Relaxed structures from a DFT study of (2,4-dimethylpentadienyl)(ethylcyclopentadienyl)ruthenium adsorbed on Ru(0001), with a full layer of H in fcc hollows

They can include metastable forms and reference structures, such as a clean host or a free molecule. Learned potentials proposed many of the starting structures, and made any amorphous part.

A slab (C14H36Ru65), relaxed in r2SCAN+rVV10 with the first 32 atoms held:
115
Lattice="10.788 0 0 -5.394 9.3427 0 0 0 31" pbc="T T F"
Ru 0 1.557 5
Ru 2.697 1.557 5
Ru 5.394 1.557 5
Ru 8.091 1.557 5
Ru -1.349 3.893 5
Ru 1.349 3.893 5
Ru 4.045 3.893 5
Ru 6.743 3.893 5
Ru -2.697 6.229 5
Ru 0 6.229 5
Ru 2.697 6.229 5
Ru 5.394 6.229 5
Ru -4.045 8.564 5
Ru -1.349 8.564 5
Ru 1.349 8.564 5
Ru 4.045 8.564 5
Ru 1.349 0.779 7.126
Ru 4.045 0.779 7.126
Ru 6.743 0.779 7.126
Ru 9.44 0.779 7.126
Ru 0 3.114 7.126
Ru 2.697 3.114 7.126
Ru 5.394 3.114 7.126
Ru 8.091 3.114 7.126
Ru -1.349 5.45 7.126
Ru 1.349 5.45 7.126
Ru 4.045 5.45 7.126
Ru 6.743 5.45 7.126
Ru -2.697 7.786 7.126
Ru 0 7.786 7.126
Ru 2.697 7.786 7.126
Ru 5.394 7.786 7.126
Ru 0.006 1.555 9.233
Ru 2.702 1.554 9.232
Ru 5.4 1.555 9.233
Ru 8.096 1.553 9.233
Ru -1.344 3.89 9.233
Ru 1.355 3.89 9.23
Ru 4.05 3.89 9.232
Ru 6.747 3.891 9.231
Ru -2.692 6.227 9.231
Ru 0.005 6.225 9.231
Ru 2.703 6.226 9.232
Ru 5.398 6.225 9.231
Ru -4.041 8.561 9.233
Ru -1.343 8.561 9.232
Ru 1.354 8.561 9.233
Ru 4.051 8.561 9.232
Ru 1.358 0.776 11.336
Ru 4.052 0.773 11.338
Ru 6.75 0.774 11.339
Ru 9.446 0.772 11.337
Ru 0.009 3.109 11.336
Ru 2.703 3.109 11.337
Ru 5.403 3.109 11.338
Ru 8.097 3.111 11.334
Ru -1.342 5.448 11.337
Ru 1.356 5.446 11.333
Ru 4.054 5.447 11.337
Ru 6.75 5.445 11.338
Ru -2.689 7.78 11.338
Ru 0.007 7.781 11.338
Ru 2.705 7.781 11.339
Ru 5.401 7.78 11.338
H -1.331 2.337 12.35
H 1.352 2.33 12.374
H 4.061 2.33 12.368
H 6.743 2.327 12.373
H -2.686 4.671 12.369
H -0.004 4.666 12.356
H 2.708 4.664 12.367
H 5.409 4.666 12.37
H -4.035 7 12.376
H -1.337 6.999 12.378
H 1.359 7 12.374
H 4.056 7.002 12.378
H -5.378 9.329 12.362
H -2.686 9.338 12.377
H 0.01 9.336 12.375
H 2.703 9.335 12.377
H 1.048 4.991 14.202
H 9.874 1.235 14.263
H 8.51 2.443 14.336
H 2.699 2.735 14.401
H 0.817 0.957 14.709
H 4.069 4.814 14.693
H 5.062 3.369 14.906
H 8.063 4.104 14.899
C -0.161 1.305 15.039
C 8.539 3.158 15.148
C 4.23 3.939 15.328
C 0.97 4.762 15.254
C 2.962 3.086 15.403
H -0.703 6.08 15.947
H 3.147 2.194 16.01
C 1.813 3.852 15.974
Ru -0.3 3.192 16.096
C 0.059 5.353 16.186
H 4.523 4.294 16.319
C -0.473 1.056 16.405
C 8.412 2.749 16.508
H 1.477 0.311 16.892
C 9.208 1.693 17.043
H 7.469 4.569 17.139
H 5.563 8.518 17.198
C 0.453 0.231 17.258
C 1.422 3.904 17.345
H 6.533 3.116 17.463
C 7.547 3.529 17.461
C 0.344 4.825 17.478
H 9.12 1.529 18.114
H 1.863 3.322 18.142
H 0.429 0.532 18.307
H -0.174 5.07 18.393
H 7.929 3.503 18.482

A slab (C14H36Ru65), relaxed in r2SCAN+rVV10 with the first 32 atoms held:
115
Lattice="10.788 0 0 -5.394 9.3427 0 0 0 31" pbc="T T F"
Ru 0 1.557 5
Ru 2.697 1.557 5
Ru 5.394 1.557 5
Ru 8.091 1.557 5
Ru -1.349 3.893 5
Ru 1.349 3.893 5
Ru 4.045 3.893 5
Ru 6.743 3.893 5
Ru -2.697 6.229 5
Ru 0 6.229 5
Ru 2.697 6.229 5
Ru 5.394 6.229 5
Ru -4.045 8.564 5
Ru -1.349 8.564 5
Ru 1.349 8.564 5
Ru 4.045 8.564 5
Ru 1.349 0.779 7.126
Ru 4.045 0.779 7.126
Ru 6.743 0.779 7.126
Ru 9.44 0.779 7.126
Ru 0 3.114 7.126
Ru 2.697 3.114 7.126
Ru 5.394 3.114 7.126
Ru 8.091 3.114 7.126
Ru -1.349 5.45 7.126
Ru 1.349 5.45 7.126
Ru 4.045 5.45 7.126
Ru 6.743 5.45 7.126
Ru -2.697 7.786 7.126
Ru 0 7.786 7.126
Ru 2.697 7.786 7.126
Ru 5.394 7.786 7.126
Ru 0.005 1.555 9.234
Ru 2.702 1.555 9.231
Ru 5.399 1.555 9.232
Ru 8.096 1.554 9.233
Ru -1.344 3.89 9.233
Ru 1.353 3.891 9.232
Ru 4.05 3.89 9.23
Ru 6.747 3.891 9.232
Ru -2.692 6.226 9.233
Ru 0.005 6.226 9.233
Ru 2.702 6.226 9.232
Ru 5.399 6.225 9.231
Ru -4.04 8.561 9.232
Ru -1.344 8.562 9.233
Ru 1.354 8.561 9.231
Ru 4.05 8.562 9.232
Ru 1.358 0.776 11.335
Ru 4.054 0.775 11.338
Ru 6.75 0.771 11.336
Ru 9.446 0.776 11.339
Ru 0.007 3.111 11.335
Ru 2.704 3.11 11.339
Ru 5.4 3.112 11.337
Ru 8.101 3.111 11.336
Ru -1.341 5.446 11.339
Ru 1.356 5.445 11.339
Ru 4.054 5.443 11.337
Ru 6.75 5.446 11.339
Ru -2.69 7.78 11.338
Ru 0.008 7.782 11.338
Ru 2.703 7.783 11.336
Ru 5.403 7.781 11.333
H 0.02 0 12.354
H -1.335 2.325 12.365
H 1.361 2.327 12.374
H 4.056 2.33 12.376
H 6.74 2.329 12.355
H -2.689 4.67 12.374
H 0.014 4.674 12.369
H 2.707 4.666 12.377
H 5.405 4.666 12.378
H -4.036 7.002 12.376
H -1.338 7.002 12.376
H 1.356 7 12.372
H 4.052 6.995 12.363
H -2.684 9.337 12.372
H 0.01 9.338 12.377
H 2.705 9.336 12.375
H 4.468 8.325 14.201
H 8.137 2.749 14.274
H -1.068 3.607 14.406
H 1.349 0.357 14.53
H 7.281 1.188 14.575
H 2.746 6.751 14.763
H 0.653 3.425 14.937
C 7.948 1.948 14.978
H 1.872 8.266 14.956
C 4.856 8.679 15.143
C -0.396 3.273 15.185
C 0.672 0.062 15.318
C 2.181 7.357 15.476
H 1.283 6.796 15.742
Ru 9.779 1.339 15.98
C 7.826 2.193 16.375
C 4.237 8.498 16.421
C -0.723 3.398 16.565
C 0.818 0.344 16.709
H 6.407 0.616 16.689
C 3.017 7.677 16.71
C 8.81 2.95 17.079
H 1.64 0.877 17.164
C 6.733 1.538 17.173
H 5.864 2.201 17.222
H 1.315 3.669 17.181
H 3.34 6.738 17.176
C 5.081 9.138 17.387
H 2.407 8.187 17.463
C 0.31 3.868 17.555
H 0.225 4.951 17.694
H 7.045 1.31 18.194
H 8.696 2.991 18.16
H 0.196 3.391 18.53
H 4.906 9.162 18.453

A slab (C14H36Ru65), relaxed in r2SCAN+rVV10 with the first 32 atoms held:
115
Lattice="10.788 0 0 -5.394 9.3427 0 0 0 31" pbc="T T F"
Ru 0 1.557 5
Ru 2.697 1.557 5
Ru 5.394 1.557 5
Ru 8.091 1.557 5
Ru -1.349 3.893 5
Ru 1.349 3.893 5
Ru 4.045 3.893 5
Ru 6.743 3.893 5
Ru -2.697 6.229 5
Ru 0 6.229 5
Ru 2.697 6.229 5
Ru 5.394 6.229 5
Ru -4.045 8.564 5
Ru -1.349 8.564 5
Ru 1.349 8.564 5
Ru 4.045 8.564 5
Ru 1.349 0.779 7.126
Ru 4.045 0.779 7.126
Ru 6.743 0.779 7.126
Ru 9.44 0.779 7.126
Ru 0 3.114 7.126
Ru 2.697 3.114 7.126
Ru 5.394 3.114 7.126
Ru 8.091 3.114 7.126
Ru -1.349 5.45 7.126
Ru 1.349 5.45 7.126
Ru 4.045 5.45 7.126
Ru 6.743 5.45 7.126
Ru -2.697 7.786 7.126
Ru 0 7.786 7.126
Ru 2.697 7.786 7.126
Ru 5.394 7.786 7.126
Ru 0.005 1.555 9.235
Ru 2.702 1.554 9.233
Ru 5.399 1.556 9.23
Ru 8.097 1.554 9.233
Ru -1.344 3.89 9.23
Ru 1.355 3.891 9.23
Ru 4.052 3.89 9.231
Ru 6.746 3.89 9.232
Ru -2.693 6.226 9.231
Ru 0.005 6.225 9.232
Ru 2.703 6.226 9.232
Ru 5.399 6.224 9.227
Ru -4.04 8.562 9.235
Ru -1.343 8.562 9.232
Ru 1.354 8.562 9.233
Ru 4.05 8.562 9.235
Ru 1.361 0.774 11.336
Ru 4.052 0.774 11.338
Ru 6.752 0.775 11.338
Ru 9.443 0.774 11.336
Ru 0.008 3.114 11.336
Ru 2.706 3.112 11.337
Ru 5.402 3.108 11.338
Ru 8.099 3.111 11.337
Ru -1.34 5.446 11.337
Ru 1.356 5.446 11.337
Ru 4.055 5.447 11.338
Ru 6.749 5.447 11.338
Ru -2.689 7.78 11.337
Ru 0.008 7.783 11.337
Ru 2.704 7.78 11.338
Ru 5.402 7.777 11.335
H 5.402 9.303 12.335
H 4.049 2.328 12.377
H 6.758 2.328 12.378
H -1.336 2.366 12.362
H 1.357 2.369 12.36
H -2.69 4.667 12.375
H 0.01 4.665 12.375
H 2.711 4.667 12.376
H 5.405 4.667 12.376
H -4.03 7.003 12.374
H -1.334 6.999 12.371
H 1.356 7 12.373
H 4.052 7.001 12.374
H -2.664 9.323 12.369
H 0.01 9.337 12.375
H 2.687 9.323 12.371
H 0.948 1.066 14.059
H 9.917 1.061 14.088
H 2.549 7.27 14.669
H -2.363 7.351 14.66
C 1.45 0.616 14.906
C 9.439 0.58 14.932
H 8.455 0.99 15.144
H 2.423 1.063 15.103
H 0.125 3.268 15.168
C 5.478 7.906 15.219
C 4.195 8.528 15.191
C -4.044 8.563 15.18
H 5.494 6.862 15.52
C 3.003 7.694 15.573
C -2.826 7.769 15.562
H 0.463 4.935 15.666
C 0.087 3.967 16.006
H -2.082 8.41 16.038
H 2.243 8.308 16.058
H -3.065 6.943 16.234
H 3.269 6.869 16.237
H -0.961 4.098 16.282
Ru 0.074 0.339 16.531
H 1.96 3.343 16.866
C 0.916 3.444 17.176
C 0.459 2.126 17.721
H 9.017 2.272 17.711
C -0.886 1.708 17.967
H 0.908 4.181 17.989
H 2.383 1.055 18.141
C 1.303 1.051 18.179
C 9.912 0.414 18.563
C 0.482 0.003 18.693
H 3.649 9.185 18.85
H -4.568 8.416 19.119

A slab (C14H36Ru65), relaxed in r2SCAN+rVV10 with the first 32 atoms held:
115
Lattice="10.788 0 0 -5.394 9.3427 0 0 0 31" pbc="T T F"
Ru 0 1.557 5
Ru 2.697 1.557 5
Ru 5.394 1.557 5
Ru 8.091 1.557 5
Ru -1.349 3.893 5
Ru 1.349 3.893 5
Ru 4.045 3.893 5
Ru 6.743 3.893 5
Ru -2.697 6.229 5
Ru 0 6.229 5
Ru 2.697 6.229 5
Ru 5.394 6.229 5
Ru -4.045 8.564 5
Ru -1.349 8.564 5
Ru 1.349 8.564 5
Ru 4.045 8.564 5
Ru 1.349 0.779 7.126
Ru 4.045 0.779 7.126
Ru 6.743 0.779 7.126
Ru 9.44 0.779 7.126
Ru 0 3.114 7.126
Ru 2.697 3.114 7.126
Ru 5.394 3.114 7.126
Ru 8.091 3.114 7.126
Ru -1.349 5.45 7.126
Ru 1.349 5.45 7.126
Ru 4.045 5.45 7.126
Ru 6.743 5.45 7.126
Ru -2.697 7.786 7.126
Ru 0 7.786 7.126
Ru 2.697 7.786 7.126
Ru 5.394 7.786 7.126
Ru 0.005 1.555 9.232
Ru 2.702 1.555 9.23
Ru 5.399 1.554 9.232
Ru 8.095 1.555 9.232
Ru -1.344 3.89 9.234
Ru 1.353 3.89 9.234
Ru 4.051 3.889 9.232
Ru 6.748 3.889 9.232
Ru -2.692 6.226 9.232
Ru 0.004 6.226 9.231
Ru 2.701 6.226 9.23
Ru 5.399 6.226 9.232
Ru -4.04 8.561 9.233
Ru -1.344 8.562 9.233
Ru 1.353 8.561 9.232
Ru 4.051 8.561 9.232
Ru 1.358 0.777 11.336
Ru 4.052 0.776 11.338
Ru 6.749 0.777 11.334
Ru 9.447 0.776 11.337
Ru 0.008 3.109 11.339
Ru 2.704 3.106 11.337
Ru 5.402 3.107 11.338
Ru 8.098 3.109 11.34
Ru -1.341 5.446 11.339
Ru 1.354 5.447 11.336
Ru 4.054 5.448 11.332
Ru 6.751 5.446 11.336
Ru -2.688 7.78 11.338
Ru 0.007 7.78 11.337
Ru 2.706 7.779 11.337
Ru 5.401 7.779 11.336
H 0.008 0.004 12.363
H -1.34 2.327 12.379
H 1.36 2.33 12.378
H 4.057 2.332 12.38
H 6.754 2.331 12.378
H -2.688 4.664 12.376
H 0.011 4.665 12.375
H 2.696 4.66 12.354
H 5.402 4.667 12.361
H -4.028 6.995 12.368
H -1.337 7.002 12.379
H 1.361 7.007 12.373
H 4.054 7.004 12.377
H -2.69 9.334 12.376
H 0 9.335 12.365
H 2.716 9.335 12.359
H 3.871 5.294 14.234
H 5.777 7.983 14.327
H 1.477 9.117 14.33
H 1.291 5.948 14.618
H 3.801 9.255 14.615
H 5.666 3.583 14.7
H 6.254 5.233 14.876
C 3.356 5.3 15.183
C -4.698 8.209 15.349
H -4.061 9.1 15.311
C 6.673 0.042 15.368
H 6.452 1.115 15.404
C 6.142 4.278 15.397
C 1.99 5.644 15.385
H 7.141 3.897 15.617
H -4.086 7.385 15.719
H 0.381 8.857 15.698
C 3.746 9.031 15.679
C 4.916 8.451 16.257
C 2.444 9.063 16.264
C 3.939 4.965 16.441
Ru 3.26 7.082 16.554
C 5.32 4.426 16.671
C 1.717 5.532 16.776
H 5.223 3.445 17.152
H 0.771 5.735 17.254
C 2.914 5.118 17.439
H 5.848 5.056 17.393
C 4.928 7.972 17.601
C 2.23 8.659 17.616
H 5.779 7.342 17.852
H 1.189 8.502 17.887
H 4.594 8.58 18.429
H 2.828 9.049 18.427
H 3.018 4.902 18.491

A slab (C14H36Ru65), relaxed in r2SCAN+rVV10 with the first 32 atoms held:
115
Lattice="10.788 0 0 -5.394 9.3427 0 0 0 31" pbc="T T F"
Ru 0 1.557 5
Ru 2.697 1.557 5
Ru 5.394 1.557 5
Ru 8.091 1.557 5
Ru -1.349 3.893 5
Ru 1.349 3.893 5
Ru 4.045 3.893 5
Ru 6.743 3.893 5
Ru -2.697 6.229 5
Ru 0 6.229 5
Ru 2.697 6.229 5
Ru 5.394 6.229 5
Ru -4.045 8.564 5
Ru -1.349 8.564 5
Ru 1.349 8.564 5
Ru 4.045 8.564 5
Ru 1.349 0.779 7.126
Ru 4.045 0.779 7.126
Ru 6.743 0.779 7.126
Ru 9.44 0.779 7.126
Ru 0 3.114 7.126
Ru 2.697 3.114 7.126
Ru 5.394 3.114 7.126
Ru 8.091 3.114 7.126
Ru -1.349 5.45 7.126
Ru 1.349 5.45 7.126
Ru 4.045 5.45 7.126
Ru 6.743 5.45 7.126
Ru -2.697 7.786 7.126
Ru 0 7.786 7.126
Ru 2.697 7.786 7.126
Ru 5.394 7.786 7.126
Ru 0.005 1.556 9.223
Ru 2.702 1.552 9.235
Ru 5.399 1.554 9.239
Ru 8.095 1.555 9.239
Ru -1.345 3.892 9.229
Ru 1.355 3.891 9.231
Ru 4.049 3.892 9.238
Ru 6.748 3.892 9.238
Ru -2.692 6.225 9.231
Ru 0.005 6.227 9.234
Ru 2.703 6.226 9.232
Ru 5.401 6.228 9.239
Ru -4.039 8.559 9.226
Ru -1.341 8.56 9.233
Ru 1.351 8.562 9.236
Ru 4.049 8.559 9.227
Ru 1.336 0.763 11.301
Ru 4.057 0.777 11.339
Ru 6.75 0.78 11.342
Ru 9.465 0.763 11.305
Ru 0.01 3.088 11.332
Ru 2.709 3.112 11.338
Ru 5.401 3.111 11.342
Ru 8.092 3.107 11.341
Ru 1.36 5.448 11.339
Ru 4.055 5.445 11.342
Ru 6.748 5.444 11.341
Ru -1.344 5.452 11.338
Ru -2.705 7.787 11.341
Ru 0.006 7.781 11.344
Ru 2.722 7.79 11.343
Ru 5.403 7.805 11.312
H 0.014 4.666 12.343
H -1.325 2.314 12.364
H 1.341 2.32 12.363
H 4.05 2.327 12.379
H 6.762 2.331 12.391
H -2.681 4.668 12.379
H 2.699 4.666 12.384
H 5.405 4.674 12.386
H -4.041 7.026 12.377
H -1.345 6.998 12.379
H 1.363 6.997 12.375
H 4.063 7.029 12.38
H -2.71 9.327 12.361
H 0.008 9.331 12.385
H 2.728 9.328 12.374
H -1.269 3.92 14.15
H 2.346 1.015 14.242
H 0.202 1.356 14.223
H -4.6 9.066 14.151
H 9.825 0.042 14.292
H 1.209 4.841 14.476
C 0.024 0.292 14.684
H 3.315 2.399 14.879
C 2.549 1.659 15.087
C -0.741 3.962 15.094
C 0.587 4.436 15.262
Ru 0.583 2.3 15.816
C 0.079 0.23 16.162
C -1.217 3.48 16.344
H 8.752 0.054 16.443
C 2.397 1.254 16.433
H 8.593 3.056 16.523
C 0.938 4.246 16.637
H 4.256 7.919 16.747
C 1.255 0.521 16.895
C 4.281 9.007 16.874
H 1.878 4.518 17.097
H 3.827 2.682 17.154
C -0.184 3.654 17.321
C 3.362 1.75 17.475
H 4.163 1.015 17.598
H 4.301 9.229 17.942
H 1.183 0.395 17.973
H 2.889 1.902 18.446
C -0.292 3.394 18.788
H -0.938 2.528 18.957
H 0.694 3.138 19.187
H -1.842 4.87 19.155
H -0.205 5.479 19.388
C -0.85 4.611 19.531
H -0.929 4.414 20.601

The free adsorbate (C14H20Ru), relaxed in r2SCAN+rVV10:
35
C14H20Ru
Ru -0.505 0.158 -0.069
C 0.649 1.809 -0.903
C 1.577 0.885 -0.331
C 2.678 0.18 -1.054
C 3.969 1.001 -1.055
C 1.315 0.818 1.069
C 0.228 1.688 1.371
C -0.19 2.303 0.154
H 0.613 2.103 -1.941
H 2.859 -0.791 -0.584
H 2.363 -0.023 -2.08
H 4.309 1.192 -0.036
H 3.813 1.967 -1.539
H 4.765 0.478 -1.587
H 1.847 0.195 1.774
H -0.198 1.858 2.348
H -0.981 3.029 0.047
C -0.314 -1.739 -1.088
C -0.729 -1.959 0.261
C 0.121 -2.773 1.2
C -1.875 -1.299 0.8
C -2.605 -0.243 0.177
C -3.533 0.574 1.035
C -2.354 0.124 -1.181
H 0.687 -2.097 -1.32
H -1.002 -1.84 -1.915
H 1.172 -2.71 0.912
H -0.166 -3.828 1.151
H 0.024 -2.441 2.235
H -2.053 -1.443 1.863
H -3.248 0.55 2.088
H -4.556 0.196 0.95
H -3.544 1.613 0.701
H -2.356 -0.612 -1.973
H -2.782 1.077 -1.483

A slab (C14H36Ru65), relaxed in rev-vdW-DF2 with the first 32 atoms held:
115
Lattice="10.8452 0 0 -5.4226 9.3922 0 0 0 31.1643" pbc="T T F"
Ru 0 1.565 5.027
Ru 2.711 1.565 5.027
Ru 5.423 1.565 5.027
Ru 8.134 1.565 5.027
Ru -1.356 3.914 5.027
Ru 1.356 3.914 5.027
Ru 4.066 3.914 5.027
Ru 6.779 3.914 5.027
Ru -2.711 6.262 5.027
Ru 0 6.262 5.027
Ru 2.711 6.262 5.027
Ru 5.423 6.262 5.027
Ru -4.066 8.609 5.027
Ru -1.356 8.609 5.027
Ru 1.356 8.609 5.027
Ru 4.066 8.609 5.027
Ru 1.356 0.783 7.164
Ru 4.066 0.783 7.164
Ru 6.779 0.783 7.164
Ru 9.49 0.783 7.164
Ru 0 3.131 7.164
Ru 2.711 3.131 7.164
Ru 5.423 3.131 7.164
Ru 8.134 3.131 7.164
Ru -1.356 5.479 7.164
Ru 1.356 5.479 7.164
Ru 4.066 5.479 7.164
Ru 6.779 5.479 7.164
Ru -2.711 7.827 7.164
Ru 0 7.827 7.164
Ru 2.711 7.827 7.164
Ru 5.423 7.827 7.164
Ru 0.006 1.562 9.281
Ru 2.716 1.562 9.281
Ru 5.428 1.563 9.281
Ru 8.139 1.562 9.281
Ru -1.351 3.911 9.281
Ru 1.361 3.911 9.278
Ru 4.072 3.911 9.28
Ru 6.783 3.911 9.28
Ru -2.707 6.26 9.28
Ru 0.005 6.259 9.279
Ru 2.717 6.259 9.28
Ru 5.427 6.259 9.28
Ru -4.062 8.607 9.282
Ru -1.351 8.607 9.281
Ru 1.361 8.607 9.282
Ru 4.072 8.607 9.281
Ru 1.363 0.78 11.397
Ru 4.073 0.779 11.397
Ru 6.785 0.779 11.398
Ru 9.496 0.778 11.396
Ru 0.008 3.128 11.393
Ru 2.717 3.127 11.396
Ru 5.43 3.127 11.397
Ru 8.139 3.128 11.393
Ru -1.35 5.477 11.395
Ru 1.362 5.475 11.39
Ru 4.075 5.477 11.395
Ru 6.785 5.475 11.396
Ru -2.704 7.822 11.398
Ru 0.006 7.823 11.397
Ru 2.719 7.824 11.397
Ru 5.429 7.824 11.398
H -1.343 2.348 12.422
H 1.364 2.345 12.443
H 4.078 2.345 12.442
H 6.781 2.342 12.442
H -2.702 4.697 12.436
H -0.005 4.685 12.428
H 2.722 4.69 12.434
H 5.436 4.69 12.44
H -4.058 7.038 12.444
H -1.344 7.037 12.447
H 1.365 7.041 12.438
H 4.076 7.039 12.445
H -5.41 9.386 12.441
H -2.702 9.388 12.445
H 0.009 9.386 12.443
H 2.72 9.387 12.445
H 1.045 5.289 14.234
H -0.878 1.525 14.46
H 8.582 2.722 14.472
H 2.737 3.072 14.597
H 4.074 5.202 14.796
H 0.872 1.316 14.918
H 8.095 4.403 14.979
H 5.088 3.773 15.105
C -0.123 1.651 15.236
C 8.591 3.469 15.268
C 0.953 5.123 15.305
C 4.236 4.359 15.485
C 2.976 3.49 15.59
H -0.759 6.464 15.884
C 1.8 4.269 16.097
Ru -0.306 3.584 16.224
C 0.014 5.759 16.185
H 3.167 2.631 16.256
H 4.513 4.775 16.466
C -0.43 1.45 16.618
C 8.464 3.106 16.646
H 1.55 0.779 17.144
C 9.286 2.087 17.227
H 7.467 4.933 17.215
C 0.516 0.678 17.505
C 1.383 4.404 17.461
C 0.286 5.318 17.517
H -5.158 8.997 17.478
H 6.554 3.457 17.569
C 7.566 3.896 17.567
H 9.192 1.959 18.311
H 1.824 3.881 18.308
H -0.254 5.617 18.413
H 0.473 1.014 18.552
H 7.937 3.907 18.602

A slab (C14H36Ru65), relaxed in vdW-DF2 with the first 32 atoms held:
115
Lattice="11.1785 0 0 -5.5893 9.6809 0 0 0 32.1222" pbc="T T F"
Ru 0 1.613 5.181
Ru 2.795 1.613 5.181
Ru 5.589 1.613 5.181
Ru 8.384 1.613 5.181
Ru -1.398 4.034 5.181
Ru 1.398 4.034 5.181
Ru 4.191 4.034 5.181
Ru 6.987 4.034 5.181
Ru -2.795 6.455 5.181
Ru 0 6.455 5.181
Ru 2.795 6.455 5.181
Ru 5.589 6.455 5.181
Ru -4.191 8.874 5.181
Ru -1.398 8.874 5.181
Ru 1.398 8.874 5.181
Ru 4.191 8.874 5.181
Ru 1.398 0.807 7.384
Ru 4.191 0.807 7.384
Ru 6.987 0.807 7.384
Ru 9.782 0.807 7.384
Ru 0 3.227 7.384
Ru 2.795 3.227 7.384
Ru 5.589 3.227 7.384
Ru 8.384 3.227 7.384
Ru -1.398 5.647 7.384
Ru 1.398 5.647 7.384
Ru 4.191 5.647 7.384
Ru 6.987 5.647 7.384
Ru -2.795 8.068 7.384
Ru 0 8.068 7.384
Ru 2.795 8.068 7.384
Ru 5.589 8.068 7.384
Ru 0.006 1.61 9.566
Ru 2.8 1.61 9.566
Ru 5.595 1.61 9.567
Ru 8.389 1.61 9.566
Ru -1.392 4.031 9.566
Ru 1.403 4.031 9.563
Ru 4.198 4.031 9.565
Ru 6.991 4.031 9.565
Ru -2.789 6.452 9.566
Ru 0.005 6.452 9.565
Ru 2.801 6.452 9.565
Ru 5.595 6.451 9.565
Ru -4.186 8.871 9.567
Ru -1.392 8.871 9.567
Ru 1.403 8.871 9.567
Ru 4.198 8.871 9.566
Ru 1.405 0.804 11.747
Ru 4.198 0.803 11.748
Ru 6.993 0.803 11.749
Ru 9.787 0.801 11.745
Ru 0.009 3.224 11.743
Ru 2.8 3.222 11.744
Ru 5.597 3.223 11.747
Ru 8.388 3.224 11.742
Ru -1.391 5.645 11.747
Ru 1.403 5.645 11.739
Ru 4.2 5.645 11.746
Ru 6.993 5.643 11.748
Ru -2.787 8.063 11.749
Ru 0.006 8.063 11.749
Ru 2.803 8.064 11.749
Ru 5.595 8.064 11.749
H -1.391 2.419 12.75
H 1.404 2.416 12.772
H 4.2 2.418 12.769
H 6.989 2.417 12.772
H -2.788 4.84 12.768
H -0.001 4.837 12.759
H 2.803 4.836 12.762
H 5.597 4.837 12.77
H -4.186 7.256 12.773
H -1.389 7.255 12.777
H 1.404 7.256 12.769
H 4.198 7.255 12.775
H -5.58 9.678 12.768
H -2.789 9.679 12.775
H 0.006 9.677 12.772
H 2.801 9.677 12.773
H 1.211 5.281 14.734
H 10.171 1.565 14.929
H 8.846 2.882 14.961
H 2.802 2.97 15.028
H 4.309 4.982 15.303
H 0.694 1.164 15.389
H 8.415 4.554 15.496
H 5.196 3.474 15.56
C -0.259 1.579 15.706
C 8.861 3.601 15.766
C 1.134 5.111 15.795
C 3.06 3.333 16.027
C 4.4 4.111 15.956
H -0.456 6.562 16.428
C 1.935 4.188 16.56
H 3.185 2.449 16.663
Ru -0.275 3.595 16.709
C 0.258 5.801 16.702
H 4.7 4.461 16.948
C -0.596 1.413 17.084
C 8.741 3.212 17.137
H 1.317 0.559 17.622
C 9.502 2.133 17.7
H 7.833 5.079 17.75
C 1.552 4.334 17.937
C 0.286 0.554 17.98
C 0.524 5.325 18.026
H 5.528 9.196 17.954
H 6.862 3.652 18.097
C 7.886 4.042 18.086
H 9.391 1.988 18.771
H 1.973 3.78 18.764
H 0.034 5.653 18.929
H 0.275 0.892 19.019
H 8.268 4.024 19.109
